Relaxed surfaces of SbInV6 (Pm-3)

Miller indices refer to the conventional cell with roughly a = 5.0 Å. A slab's termination, or an adsorbate's site, needn't be the most stable one. Unless it was free, the lattice is the bulk crystal's, which may come from another functional.

A (100) slab (6 In, 6 Sb and 36 V atoms, net moment 1.2 μB), relaxed in r2SCAN with the first 18 atoms held:
48
Lattice="7.0888 0 0 0 7.1114 0 0 0 29.6215" pbc="T T F"
V 1.726 1.733 12.3
V 5.27 5.289 12.3
Sb 7.043 0 13.547
V 6.177 2.635 13.52
Sb 3.499 3.556 13.547
V 2.632 6.191 13.52
V 4.366 0.921 13.573
V 0.821 4.477 13.573
V 1.728 1.822 14.793
V 5.272 5.378 14.793
V 6.171 0.902 16.021
V 2.627 4.457 16.021
In 3.488 0 16.057
V 4.348 2.654 16.093
In 7.032 3.556 16.057
V 0.804 6.21 16.093
V 1.703 1.733 17.321
V 5.248 5.289 17.321
V 1.775 1.707 7.506
Sb 3.669 3.619 8.269
Sb 6.986 6.979 8.313
V 6.33 2.569 8.64
V 0.901 4.356 8.642
V 4.318 0.916 8.666
V 2.637 6.206 8.668
V 5.253 5.376 9.7
V 1.741 1.82 9.77
V 6.218 0.904 10.943
V 2.662 4.465 10.939
V 4.364 2.66 11.007
V 0.829 6.227 11.033
In 7.042 3.58 11.085
In 3.53 7.108 11.1
Sb 7.01 0.017 18.515
Sb 3.461 3.566 18.507
V 6.154 2.652 18.568
V 2.593 6.206 18.582
V 4.3 0.915 18.663
V 0.766 4.461 18.658
V 1.729 1.822 19.825
V 5.26 5.37 19.883
V 6.089 0.798 20.938
V 4.381 2.648 20.927
V 2.667 4.49 20.912
V 0.716 6.076 20.907
In 3.339 0.046 21.334
In 0.026 3.399 21.349
V 5.178 5.193 22.217

A (100) slab (3 In, 3 Sb and 18 V atoms, net moment 0.1 μB), relaxed in r2SCAN with the first 8 atoms held:
24
Lattice="5.0205 0 0 -0.016 5.0205 0 0 0 28.402" pbc="T T F"
V 2.526 1.23 12.3
Sb 4.989 5.004 12.327
V 2.446 3.758 12.354
V 4.966 2.526 13.573
V 3.75 0.003 14.801
In 2.478 2.486 14.838
V 1.206 4.97 14.874
V 5.011 2.446 16.102
Sb 0.025 4.975 7.104
V 2.597 1.166 7.509
V 2.494 3.827 7.499
V 4.989 2.488 8.473
V 3.779 0.033 9.734
V 1.219 4.988 9.816
In 2.505 2.518 9.877
V 0.016 2.457 11.051
V 2.498 1.217 17.335
Sb 4.96 4.998 17.315
V 2.425 3.716 17.414
V 4.975 2.536 18.681
V 1.183 4.906 19.771
V 3.798 4.967 19.792
In 2.487 2.419 20.013
V -0.001 2.298 21.069

A (210) slab (10 In, 10 Sb and 60 V atoms), relaxed in r2SCAN:
80
Lattice="5.0205 0 0 0.032 22.4811 0 0 0 25.7718" pbc="T T F"
Sb 0.056 22.34 7.255
In 2.509 3.312 8.1
V 4.981 4.531 8.104
In 2.547 14.461 8.073
V 5.029 15.662 8.146
V 2.512 0.461 8.349
V 2.453 6.153 8.511
V 2.589 11.667 8.49
V 2.445 17.296 8.52
V 3.683 20.276 8.475
V 3.594 9.026 8.564
V 1.198 9.117 8.639
V 1.213 20.225 8.633
V 0.008 2.243 8.914
V 0.053 13.47 9.006
Sb 4.994 6.82 9.515
Sb 4.973 17.988 9.482
V 5.004 0.02 10.081
V 4.973 11.261 10.116
V 2.475 1.68 10.536
V 1.248 4.47 10.51
V 1.269 15.653 10.524
V 3.768 4.522 10.581
V 2.493 12.91 10.612
V 3.778 15.713 10.599
V 2.521 18.569 10.611
V 2.519 7.358 10.659
In 2.554 21.384 10.697
In 2.499 10.144 10.807
V 0.016 8.983 11.236
V 0.058 20.205 11.16
Sb 0.009 2.269 11.708
Sb 0.023 13.48 11.786
V 5.006 18.014 12.35
V 4.981 6.784 12.373
V 3.789 0.067 12.831
V 2.549 2.862 12.782
V 1.235 22.45 12.831
In 2.494 5.63 12.885
V 1.198 11.193 12.939
V 3.784 11.292 12.939
V 2.563 14.099 12.857
In 2.51 16.87 12.885
V 2.457 19.642 12.914
V 2.438 8.398 12.988
V 0.006 4.476 13.397
V 5.035 15.727 13.421
Sb 4.996 20.261 13.984
Sb 4.979 8.991 14.062
V 4.971 2.277 14.534
V 4.961 13.536 14.611
In 2.488 1.116 14.964
V 2.469 3.902 15.112
In 2.465 12.357 15.074
V 1.219 6.738 15.189
V 2.512 9.58 15.235
V 2.499 15.172 15.16
V 1.242 18.028 15.171
V 3.751 18.088 15.247
V 2.527 20.832 15.158
V 3.739 6.79 15.261
V 0.014 0 15.654
V 5.003 11.24 15.689
Sb 5.014 4.441 16.255
Sb 0.047 15.754 16.289
V 4.967 20.272 16.765
V 4.979 9.018 16.857
V 3.789 2.144 17.132
V 3.806 13.516 17.137
V 1.393 2.235 17.206
V 2.535 5.107 17.259
V 1.337 13.466 17.296
V 2.575 16.446 17.252
V 2.431 22.074 17.28
V 2.476 10.799 17.421
V 5.011 18.079 17.625
V 5.027 6.729 17.667
In 2.479 7.948 17.671
In 2.473 19.281 17.698
Sb 4.964 11.402 18.516

A (211) slab (6 In, 6 Sb and 36 V atoms), relaxed in r2SCAN:
48
Lattice="7.1114 0 0 0 8.7051 0 0 0 25.8326" pbc="T T F"
In 3.722 1.278 7.574
V 1.108 2.167 7.594
Sb 3.378 5.698 7.638
V 5.981 6.594 7.558
V 1.697 7.964 7.823
V 5.333 3.63 7.931
V 0.763 5.189 8.409
V 6.318 0.849 8.454
V 2.631 3.534 9.227
V 4.484 7.894 9.275
V 1.764 0.809 9.732
V 5.343 5.135 9.772
Sb 7.107 2.973 9.97
In 0.021 7.321 9.97
V 4.482 2.166 10.287
V 2.65 6.53 10.315
V 6.186 0.747 11.437
V 0.912 5.087 11.434
In 3.563 4.32 11.826
Sb 3.548 8.687 11.825
V 1.832 2.154 11.929
V 5.28 6.531 11.934
V 6.21 3.729 12.478
V 0.922 8.073 12.483
V 4.457 2.121 13.356
V 2.634 6.482 13.352
V 1.723 3.696 13.906
V 5.387 8.024 13.9
In 7.104 1.53 14.008
Sb 0.008 5.868 14.01
V 2.643 0.763 14.4
V 4.481 5.103 14.398
V 6.184 3.684 15.548
V 0.905 8.025 15.52
Sb 3.56 2.877 15.864
In 3.535 7.235 15.865
V 5.324 0.715 16.061
V 1.792 5.041 16.102
V 0.925 2.316 16.607
V 6.183 6.661 16.559
V 2.792 0.661 17.426
V 4.349 5.001 17.38
V 5.334 2.221 17.903
V 1.858 6.591 18.011
Sb 0.177 0.153 18.196
V 2.447 3.683 18.241
In 6.945 4.572 18.261
V 4.686 7.961 18.278

A (201) slab (10 In, 10 Sb and 60 V atoms), relaxed in r2SCAN:
80
Lattice="5.0205 0 0 -0.032 22.4811 0 0 0 25.7718" pbc="T T F"
In 2.506 1.237 7.166
Sb 4.968 9.097 8.13
V 2.437 7.954 8.194
V 2.453 19.093 8.172
Sb -0.029 20.248 8.151
V 0.029 0.612 8.414
V 1.161 3.28 8.507
V 4.926 6.272 8.464
V 4.953 11.881 8.503
V 4.94 17.409 8.463
V 3.69 3.355 8.607
V 1.131 14.449 8.589
V 3.676 14.456 8.605
V 2.494 21.448 8.873
V 2.472 10.236 8.978
In 2.423 5.598 9.482
In 2.444 16.755 9.495
V 2.467 1.107 10.076
V 2.422 12.362 10.131
V 3.728 19.112 10.529
V 4.96 21.895 10.537
V 4.971 5.04 10.614
V 1.194 7.887 10.606
V 3.717 7.93 10.551
V 4.943 10.686 10.602
V 1.205 19.073 10.584
Sb -0.002 2.214 10.699
V 4.988 16.259 10.664
Sb 4.975 13.461 10.809
V 2.541 3.376 11.179
V 2.496 14.591 11.255
In 2.479 21.331 11.698
In 2.464 10.122 11.78
V 2.442 5.6 12.378
V 2.427 16.831 12.396
V 1.253 1.047 12.842
V 3.716 1.141 12.819
V -0.008 20.712 12.789
V 4.951 3.97 12.915
Sb 4.975 6.724 12.887
V 4.999 9.478 12.86
V 3.676 12.402 12.931
Sb 4.958 17.965 12.886
V 1.213 12.308 12.954
V 4.905 15.219 12.983
V 2.488 7.849 13.396
V 2.469 19.1 13.376
In 2.465 3.327 13.994
In 2.418 14.599 14.074
V 2.4 21.34 14.517
V 2.388 10.073 14.595
Sb 4.942 22.469 14.966
Sb 4.932 11.236 15.074
V 4.928 19.671 15.108
V 5.006 2.764 15.172
V 1.212 5.519 15.224
V 3.736 5.561 15.168
V 4.979 8.409 15.16
V 4.957 14.036 15.236
V 1.168 16.818 15.243
V 3.692 16.858 15.188
V 2.506 1.086 15.643
V 2.462 12.343 15.697
In 2.507 7.851 16.293
In 2.452 19.176 16.276
V 2.459 3.213 16.797
V 2.402 14.483 16.9
V 1.24 10.095 17.167
V 1.215 21.47 17.171
V 3.76 21.485 17.184
V 5 1.567 17.273
V 0.004 7.176 17.31
V 3.769 10.17 17.268
V 4.977 18.522 17.308
V 4.9 12.838 17.36
Sb 4.983 4.351 17.645
V 2.493 5.494 17.58
Sb 4.926 15.683 17.621
V 2.444 16.838 17.602
In 2.423 12.213 18.607
